Relaxed crystal structures

CaMnNbN3 (Cc), relaxed in r2SCAN:
{"group": "Cc", "cell": {"a": 10.661, "b": 6.152, "c": 5.358, "beta": 89.65}, "sites": [["Ca", "4a", 0, 0.3221, 0.5], ["Nb", "4a", 0.1749, 0.1657, 0.0182], ["Mn", "4a", 0.8352, 0.1563, 0.0205], ["N", "4a", 0.1891, 0.1379, 0.3858], ["N", "4a", 0.8084, 0.1544, 0.4003], ["N", "4a", 0.0128, 0.2916, 0.9607]]}

CaMnFeNbN4 (P-421m), relaxed in r2SCAN:
{"group": "P-42_1m", "cell": {"a": 5.331, "c": 6.704}, "sites": [["Mn", "2a", 0, 0, 0], ["Fe", "2b", 0, 0, 0.5], ["Nb", "2c", 0, 0.5, 0.2503], ["Ca", "2c", 0, 0.5, 0.7499], ["N", "4e", 0.2048, 0.7048, 0.0676], ["N", "4e", 0.2935, 0.7935, 0.5718]]}

Ca2CrNbN4 (P2/m), relaxed in r2SCAN:
{"group": "P2/m", "cell": {"a": 5.416, "b": 3.17, "c": 5.752, "beta": 108.39}, "sites": [["Cr", "1a", 0, 0, 0], ["Nb", "1e", 0.5, 0.5, 0], ["Ca", "1f", 0, 0.5, 0.5], ["Ca", "1g", 0.5, 0, 0.5], ["N", "2m", 0.7334, 0, 0.2098], ["N", "2n", 0.2416, 0.5, 0.2071]]}

Ca2MnNbO6 (P1), relaxed in r2SCAN:
{"group": "P1", "cell": {"a": 7.719, "b": 7.762, "c": 7.775, "alpha": 88.52, "beta": 89.54, "gamma": 89.96}, "sites": [["Ca", "1a", 0, 0, 0], ["Ca", "1a", 0.0008, 0.4998, 0.5293], ["Ca", "1a", 0.0065, 0.9835, 0.5328], ["Ca", "1a", 0.4635, 0.5513, 0.0437], ["Ca", "1a", 0.4686, 0.5315, 0.5769], ["Ca", "1a", 0.4702, 0.0366, 0.0481], ["Ca", "1a", 0.474, 0.051, 0.5735], ["Ca", "1a", 0.9953, 0.4876, 0.0014], ["Mn", "1a", 0.2334, 0.2668, 0.7885], ["Mn", "1a", 0.2342, 0.7661, 0.2879], ["Mn", "1a", 0.2345, 0.7672, 0.7878], ["Mn", "1a", 0.7336, 0.2662, 0.7887], ["Nb", "1a", 0.2328, 0.2664, 0.2878], ["Nb", "1a", 0.7303, 0.7761, 0.2904], ["Nb", "1a", 0.7335, 0.7665, 0.7875], ["Nb", "1a", 0.7349, 0.2765, 0.2854], ["O", "1a", 0.182, 0.5099, 0.2458], ["O", "1a", 0.1911, 0.2247, 0.0422], ["O", "1a", 0.1941, 0.7293, 0.5335], ["O", "1a", 0.204, 0.0154, 0.7523], ["O", "1a", 0.2638, 0.5186, 0.8239], ["O", "1a", 0.2744, 0.3088, 0.534], ["O", "1a", 0.2748, 0.8044, 0.0424], ["O", "1a", 0.2828, 0.0224, 0.3309], ["O", "1a", 0.4839, 0.3023, 0.2243], ["O", "1a", 0.485, 0.227, 0.817], ["O", "1a", 0.4851, 0.7916, 0.7403], ["O", "1a", 0.4941, 0.6941, 0.3166], ["O", "1a", 0.6733, 0.0122, 0.3389], ["O", "1a", 0.6798, 0.3158, 0.5241], ["O", "1a", 0.6872, 0.8144, 0.0377], ["O", "1a", 0.6979, 0.521, 0.8393], ["O", "1a", 0.7701, 0.0106, 0.7351], ["O", "1a", 0.7794, 0.7145, 0.5375], ["O", "1a", 0.781, 0.2058, 0.0524], ["O", "1a", 0.7903, 0.5155, 0.2349], ["O", "1a", 0.973, 0.8314, 0.2582], ["O", "1a", 0.9813, 0.2294, 0.3518], ["O", "1a", 0.9813, 0.3073, 0.7606], ["O", "1a", 0.983, 0.7424, 0.8339]]}

Ca2FeNbO6 (C2/c), relaxed in r2SCAN:
{"group": "C2/c", "cell": {"a": 11.001, "b": 10.984, "c": 7.757, "beta": 90.68}, "sites": [["Ca", "4e", 0, 0.7711, 0.25], ["Ca", "4e", 0, 0.2282, 0.25], ["Ca", "8f", 0.2342, 0.0042, 0.233], ["Fe", "4a", 0, 0, 0], ["Fe", "4d", 0.25, 0.25, 0.5], ["Nb", "4b", 0, 0.5, 0], ["Nb", "4c", 0.25, 0.25, 0], ["O", "8f", 0.1494, 0.8966, 0.9892], ["O", "8f", 0.1035, 0.1519, 0.0178], ["O", "8f", 0.401, 0.8594, 0.0582], ["O", "8f", 0.3468, 0.096, 0.9569], ["O", "4e", 0, 0.9875, 0.25], ["O", "4e", 0, 0.5518, 0.25], ["O", "8f", 0.2161, 0.7296, 0.2542]]}

SrCaFeNbO6 (C2/c), relaxed in r2SCAN:
{"group": "C2/c", "cell": {"a": 11.142, "b": 11.109, "c": 7.837, "beta": 90.35}, "sites": [["Ca", "4e", 0, 0.7689, 0.25], ["Ca", "4e", 0, 0.2288, 0.25], ["Sr", "8f", 0.2362, -0.0013, 0.2324], ["Fe", "4a", 0, 0, 0], ["Fe", "4d", 0.25, 0.25, 0.5], ["Nb", "4b", 0, 0.5, 0], ["Nb", "4c", 0.25, 0.25, 0], ["O", "8f", 0.1405, 0.8874, 0.978], ["O", "8f", 0.1101, 0.146, 0.0275], ["O", "8f", 0.3972, 0.8632, 0.0526], ["O", "8f", 0.3549, 0.1035, 0.9651], ["O", "4e", 0, 0.978, 0.25], ["O", "4e", 0, 0.5471, 0.25], ["O", "8f", 0.2144, 0.7422, 0.2552]]}

Sr2Ca2NiMnNb2O12 (Cc), relaxed in r2SCAN:
{"group": "Cc", "cell": {"a": 11.093, "b": 11.014, "c": 7.788, "beta": 89.99}, "sites": [["Sr", "4a", 0, 0.0015, 0], ["Sr", "4a", 0.0278, 0.4915, 0.5357], ["Ca", "4a", 0.2534, 0.2676, 0.0069], ["Ca", "4a", 0.2737, 0.2624, 0.4637], ["Ni", "4a", 0.0158, 0.2494, 0.7632], ["Mn", "4a", 0.2625, 0.4968, 0.7605], ["Nb", "4a", 0.0097, 0.2504, 0.266], ["Nb", "4a", 0.262, 0.0028, 0.7529], ["O", "4a", 0.0508, 0.2429, 0.5071], ["O", "4a", 0.1225, 0.1105, 0.227], ["O", "4a", 0.1331, 0.3934, 0.7987], ["O", "4a", 0.1534, 0.3654, 0.2374], ["O", "4a", 0.1538, 0.1302, 0.8204], ["O", "4a", 0.2637, 0.0487, 0.515], ["O", "4a", 0.2642, 0.4711, 0.5213], ["O", "4a", 0.366, 0.1384, 0.2172], ["O", "4a", 0.3737, 0.3633, 0.7956], ["O", "4a", 0.3906, 0.3925, 0.2465], ["O", "4a", 0.4045, 0.1067, 0.8048], ["O", "4a", 0.4821, 0.2414, 0.5216]]}

SrCa2LaNiFeNb2O12 (Cc), relaxed in r2SCAN:
{"group": "Cc", "cell": {"a": 11.185, "b": 11.107, "c": 7.884, "beta": 89.94}, "sites": [["Sr", "4a", 0, 0.0049, -0.0012], ["La", "4a", 0.0364, 0.4885, 0.543], ["Ca", "4a", 0.2608, 0.267, 0.0149], ["Ca", "4a", 0.2752, 0.2614, 0.455], ["Ni", "4a", 0.0162, 0.2504, 0.7682], ["Fe", "4a", 0.2695, 0.4971, 0.7659], ["Nb", "4a", 0.0123, 0.2476, 0.2676], ["Nb", "4a", 0.2625, 0.0066, 0.7533], ["O", "4a", 0.0564, 0.257, 0.5092], ["O", "4a", 0.1198, 0.104, 0.2378], ["O", "4a", 0.1193, 0.4005, 0.8077], ["O", "4a", 0.1516, 0.3565, 0.2268], ["O", "4a", 0.1615, 0.1345, 0.827], ["O", "4a", 0.2654, 0.0483, 0.5191], ["O", "4a", 0.2588, 0.4645, 0.5207], ["O", "4a", 0.3628, 0.138, 0.218], ["O", "4a", 0.3778, 0.3563, 0.8142], ["O", "4a", 0.3999, 0.3902, 0.2431], ["O", "4a", 0.4129, 0.0988, 0.8029], ["O", "4a", 0.4774, 0.2453, 0.5279]]}

SrCaFeNbO6 (C2/c), relaxed in r2SCANh:
{"group": "C2/c", "cell": {"a": 11.118, "b": 11.085, "c": 7.82, "beta": 90.34}, "sites": [["Ca", "4e", 0, 0.7688, 0.25], ["Ca", "4e", 0, 0.2286, 0.25], ["Sr", "8f", 0.2361, -0.0014, 0.233], ["Fe", "4a", 0, 0, 0], ["Fe", "4d", 0.25, 0.25, 0.5], ["Nb", "4b", 0, 0.5, 0], ["Nb", "4c", 0.25, 0.25, 0], ["O", "8f", 0.1401, 0.887, 0.9783], ["O", "8f", 0.1106, 0.1456, 0.0271], ["O", "8f", 0.397, 0.8635, 0.0514], ["O", "8f", 0.3553, 0.1039, 0.9655], ["O", "4e", 0, 0.9783, 0.25], ["O", "4e", 0, 0.5464, 0.25], ["O", "8f", 0.215, 0.7424, 0.2554]]}

SrCaFeNbO6 (Cc), relaxed in r2SCAN:
{"group": "Cc", "cell": {"a": 11.134, "b": 11.078, "c": 7.902, "beta": 90.15}, "sites": [["Sr", "4a", 0, 0.0024, 0], ["Sr", "4a", 0.0309, 0.4947, 0.536], ["Ca", "4a", 0.262, 0.2703, 0.0151], ["Ca", "4a", 0.273, 0.2655, 0.4627], ["Fe", "4a", 0.0224, 0.2477, 0.7609], ["Fe", "4a", 0.2641, 0.4947, 0.7631], ["Nb", "4a", 0.0108, 0.2513, 0.2663], ["Nb", "4a", 0.2626, 0.0036, 0.7525], ["O", "4a", 0.0554, 0.2466, 0.5132], ["O", "4a", 0.1209, 0.1043, 0.2366], ["O", "4a", 0.1238, 0.388, 0.8001], ["O", "4a", 0.1534, 0.3555, 0.2356], ["O", "4a", 0.1586, 0.1341, 0.8306], ["O", "4a", 0.264, 0.0489, 0.5221], ["O", "4a", 0.2653, 0.472, 0.5189], ["O", "4a", 0.3657, 0.1374, 0.2239], ["O", "4a", 0.3788, 0.3582, 0.8078], ["O", "4a", 0.4032, 0.384, 0.2468], ["O", "4a", 0.408, 0.1046, 0.8075], ["O", "4a", 0.4792, 0.2451, 0.5271]]}

NaCa2YFe2Nb2O12 (Cc), relaxed in r2SCANh:
{"group": "Cc", "cell": {"a": 11.023, "b": 10.935, "c": 7.713, "beta": 90.9}, "sites": [["Ca", "4a", 0, 0.0138, 0], ["Ca", "4a", 0.0458, 0.4843, 0.5477], ["Y", "4a", 0.2711, 0.2756, 0.0276], ["Na", "4a", 0.2712, 0.2629, 0.5059], ["Fe", "4a", 0.021, 0.2506, 0.7764], ["Fe", "4a", 0.271, 0.4988, 0.7754], ["Nb", "4a", 0.0199, 0.2489, 0.2756], ["Nb", "4a", 0.2693, 0.0057, 0.761], ["O", "4a", 0.0579, 0.2577, 0.5229], ["O", "4a", 0.1186, 0.0988, 0.2411], ["O", "4a", 0.1251, 0.3922, 0.8206], ["O", "4a", 0.1575, 0.3575, 0.2286], ["O", "4a", 0.1679, 0.1397, 0.8509], ["O", "4a", 0.2636, 0.0517, 0.53], ["O", "4a", 0.2703, 0.4737, 0.5264], ["O", "4a", 0.3672, 0.1401, 0.214], ["O", "4a", 0.3829, 0.358, 0.8276], ["O", "4a", 0.4153, 0.3914, 0.2337], ["O", "4a", 0.4172, 0.0988, 0.8184], ["O", "4a", 0.4798, 0.253, 0.5327]]}

SrCa2LaMnFeNb2O12 (Cc), relaxed in r2SCANh:
{"group": "Cc", "cell": {"a": 11.208, "b": 11.133, "c": 7.989, "beta": 89.87}, "sites": [["Sr", "4a", -0.0005, 0.0056, -0.003], ["La", "4a", 0.0374, 0.4936, 0.5377], ["Ca", "4a", 0.2726, 0.2651, 0.022], ["Ca", "4a", 0.2737, 0.2622, 0.4514], ["Mn", "4a", 0.0234, 0.2476, 0.7661], ["Fe", "4a", 0.2695, 0.4954, 0.7634], ["Nb", "4a", 0.0147, 0.2449, 0.2648], ["Nb", "4a", 0.2641, 0.0101, 0.7524], ["O", "4a", 0.0563, 0.2625, 0.503], ["O", "4a", 0.1158, 0.1009, 0.2408], ["O", "4a", 0.1186, 0.4058, 0.8014], ["O", "4a", 0.1529, 0.3529, 0.2209], ["O", "4a", 0.1652, 0.1327, 0.8456], ["O", "4a", 0.2617, 0.0531, 0.5266], ["O", "4a", 0.2592, 0.465, 0.5186], ["O", "4a", 0.3568, 0.1356, 0.2226], ["O", "4a", 0.3784, 0.3566, 0.8147], ["O", "4a", 0.3996, 0.3904, 0.2414], ["O", "4a", 0.4128, 0.0979, 0.8056], ["O", "4a", 0.4721, 0.2397, 0.534]]}

SrCa2LaMnFeNb2O12 (Cc), relaxed in r2SCANh:
{"group": "Cc", "cell": {"a": 11.31, "b": 11.193, "c": 7.897, "beta": 90.34}, "sites": [["Sr", "4a", 0.0055, -0.0054, 0.0009], ["Ca", "4a", 0.0441, 0.5079, 0.5192], ["Ca", "4a", 0.277, 0.2703, 0.0202], ["La", "4a", 0.2722, 0.2704, 0.4888], ["Mn", "4a", 0.02, 0.2533, 0.7676], ["Fe", "4a", 0.2639, 0.4944, 0.7593], ["Nb", "4a", 0.0179, 0.2462, 0.2609], ["Nb", "4a", 0.2703, 0.0094, 0.7673], ["O", "4a", 0.0388, 0.2423, 0.5037], ["O", "4a", 0.106, 0.1012, 0.2381], ["O", "4a", 0.1178, 0.4054, 0.7656], ["O", "4a", 0.1563, 0.3483, 0.2398], ["O", "4a", 0.1655, 0.1346, 0.8405], ["O", "4a", 0.2555, 0.0484, 0.5315], ["O", "4a", 0.2626, 0.4924, 0.51], ["O", "4a", 0.34, 0.1453, 0.2376], ["O", "4a", 0.3663, 0.3436, 0.7692], ["O", "4a", 0.398, 0.3899, 0.2645], ["O", "4a", 0.4127, 0.0922, 0.8151], ["O", "4a", 0.4782, 0.2154, 0.5282]]}

Sr2Ca2MnFeNb2O11F (Cc), relaxed in r2SCAN:
{"group": "Cc", "cell": {"a": 11.144, "b": 11.095, "c": 8.099, "beta": 90.16}, "sites": [["Sr", "4a", 0, 0.0044, 0], ["Sr", "4a", 0.0181, 0.4951, 0.5433], ["Ca", "4a", 0.2523, 0.2612, 0.0168], ["Ca", "4a", 0.2684, 0.2539, 0.4399], ["Mn", "4a", 0.0176, 0.2499, 0.7609], ["Fe", "4a", 0.2585, 0.4935, 0.7691], ["Nb", "4a", 0.0034, 0.2506, 0.2722], ["Nb", "4a", 0.2561, 0.0077, 0.7501], ["O", "4a", 0.0569, 0.2546, 0.5062], ["O", "4a", 0.1156, 0.1048, 0.2405], ["O", "4a", 0.1232, 0.395, 0.8184], ["O", "4a", 0.1468, 0.3581, 0.2255], ["O", "4a", 0.154, 0.1302, 0.8389], ["O", "4a", 0.2581, 0.05, 0.5256], ["F", "4a", 0.2592, 0.4528, 0.525], ["O", "4a", 0.3568, 0.1361, 0.2247], ["O", "4a", 0.3733, 0.3603, 0.8306], ["O", "4a", 0.3918, 0.3925, 0.2473], ["O", "4a", 0.4019, 0.1031, 0.8104], ["O", "4a", 0.4652, 0.2511, 0.541]]}

BaCa2LaMnFeNb2O12 (Cc), relaxed in r2SCANh:
{"group": "Cc", "cell": {"a": 11.296, "b": 11.198, "c": 8.039, "beta": 89.94}, "sites": [["Ba", "4a", 0.0021, 0.0021, 0.0056], ["La", "4a", 0.0372, 0.4937, 0.5378], ["Ca", "4a", 0.2693, 0.2656, 0.0212], ["Ca", "4a", 0.2736, 0.2623, 0.4515], ["Mn", "4a", 0.0209, 0.2498, 0.7668], ["Fe", "4a", 0.2661, 0.4948, 0.7647], ["Nb", "4a", 0.0149, 0.2482, 0.2649], ["Nb", "4a", 0.2682, 0.0087, 0.7512], ["O", "4a", 0.0535, 0.2641, 0.5028], ["O", "4a", 0.1237, 0.11, 0.2451], ["O", "4a", 0.1183, 0.4048, 0.8026], ["O", "4a", 0.1502, 0.3563, 0.2213], ["O", "4a", 0.1668, 0.1329, 0.8324], ["O", "4a", 0.2663, 0.0493, 0.5251], ["O", "4a", 0.2548, 0.4663, 0.5198], ["O", "4a", 0.3599, 0.1357, 0.2197], ["O", "4a", 0.3774, 0.3538, 0.8073], ["O", "4a", 0.3905, 0.3844, 0.2477], ["O", "4a", 0.414, 0.0958, 0.8045], ["O", "4a", 0.4733, 0.2359, 0.5345]]}

BaCa2LaMnFeNb2O12 (Cc), relaxed in r2SCAN:
{"group": "Cc", "cell": {"a": 11.31, "b": 11.212, "c": 8.041, "beta": 89.93}, "sites": [["Ba", "4a", 0.002, 0.0018, 0.0059], ["La", "4a", 0.0372, 0.4936, 0.538], ["Ca", "4a", 0.2694, 0.2655, 0.0214], ["Ca", "4a", 0.2737, 0.2626, 0.4514], ["Mn", "4a", 0.0211, 0.2499, 0.7673], ["Fe", "4a", 0.2664, 0.4939, 0.7648], ["Nb", "4a", 0.0151, 0.2484, 0.265], ["Nb", "4a", 0.268, 0.0086, 0.7517], ["O", "4a", 0.0538, 0.2637, 0.5045], ["O", "4a", 0.1238, 0.1097, 0.2451], ["O", "4a", 0.117, 0.4037, 0.802], ["O", "4a", 0.1503, 0.3563, 0.2215], ["O", "4a", 0.1656, 0.1339, 0.8316], ["O", "4a", 0.2662, 0.0493, 0.5244], ["O", "4a", 0.2548, 0.4666, 0.5197], ["O", "4a", 0.3604, 0.1358, 0.2191], ["O", "4a", 0.3771, 0.3537, 0.8074], ["O", "4a", 0.3912, 0.3825, 0.2479], ["O", "4a", 0.4138, 0.0962, 0.8053], ["O", "4a", 0.4733, 0.2358, 0.5332]]}

Ca2FeNbO6 (P1), relaxed in r2SCAN:
{"group": "P1", "cell": {"a": 7.746, "b": 7.778, "c": 7.776, "alpha": 88.47, "beta": 89.72, "gamma": 89.91}, "sites": [["Ca", "1a", 0, 0, 0], ["Ca", "1a", 0.0008, 0.5001, 0.5329], ["Ca", "1a", 0.0057, 0.9823, 0.5358], ["Ca", "1a", 0.4627, 0.5521, 0.0488], ["Ca", "1a", 0.4684, 0.5321, 0.5838], ["Ca", "1a", 0.4679, 0.0364, 0.0514], ["Ca", "1a", 0.4727, 0.0514, 0.5771], ["Ca", "1a", 0.9959, 0.4864, 0.0051], ["Fe", "1a", 0.2337, 0.2671, 0.7919], ["Fe", "1a", 0.2335, 0.7661, 0.2915], ["Fe", "1a", 0.2346, 0.7673, 0.7914], ["Fe", "1a", 0.734, 0.2659, 0.7919], ["Nb", "1a", 0.231, 0.2659, 0.292], ["Nb", "1a", 0.7302, 0.7767, 0.294], ["Nb", "1a", 0.7333, 0.7665, 0.7916], ["Nb", "1a", 0.7334, 0.2771, 0.2888], ["O", "1a", 0.1843, 0.5107, 0.2467], ["O", "1a", 0.1896, 0.2217, 0.0493], ["O", "1a", 0.191, 0.727, 0.5384], ["O", "1a", 0.1993, 0.0179, 0.7524], ["O", "1a", 0.2683, 0.5165, 0.8312], ["O", "1a", 0.2775, 0.3118, 0.5339], ["O", "1a", 0.2772, 0.807, 0.0447], ["O", "1a", 0.2813, 0.0215, 0.3368], ["O", "1a", 0.4849, 0.3006, 0.2289], ["O", "1a", 0.4869, 0.2221, 0.8208], ["O", "1a", 0.4895, 0.7952, 0.7378], ["O", "1a", 0.4926, 0.6981, 0.3226], ["O", "1a", 0.6764, 0.0131, 0.3413], ["O", "1a", 0.6833, 0.3141, 0.5307], ["O", "1a", 0.6837, 0.8137, 0.0423], ["O", "1a", 0.6925, 0.5212, 0.8404], ["O", "1a", 0.775, 0.0112, 0.7419], ["O", "1a", 0.7824, 0.7168, 0.5402], ["O", "1a", 0.7822, 0.2115, 0.0531], ["O", "1a", 0.7873, 0.5157, 0.24], ["O", "1a", 0.9741, 0.8282, 0.2596], ["O", "1a", 0.9811, 0.2308, 0.3548], ["O", "1a", 0.9802, 0.3126, 0.7634], ["O", "1a", 0.9782, 0.7392, 0.8431]]}
